Relaxed crystal structures

Na2Sn2Ge2O7 (P-3), relaxed in r2SCAN:
{"group": "P-3", "cell": {"a": 5.496, "c": 7.435}, "sites": [["Na", "2d", "1/3", "2/3", 0.4353], ["Sn", "2d", "1/3", "2/3", 0.868], ["Ge", "2c", 0, 0, 0.2393], ["O", "1a", 0, 0, 0], ["O", "6g", 0.0755, 0.3363, 0.6924]]}

Sc2Ge2O7 (C2/m), relaxed in HSEsol:
{"group": "C2/m", "cell": {"a": 6.49, "b": 8.653, "c": 4.889, "beta": 102.51}, "sites": [["Sc", "4g", 0, 0.3095, 0], ["Ge", "4i", 0.2383, 0, 0.4028], ["O", "2c", 0, 0, 0.5], ["O", "4i", 0.4148, 0, 0.7289], ["O", "8j", 0.238, 0.1669, 0.2037]]}
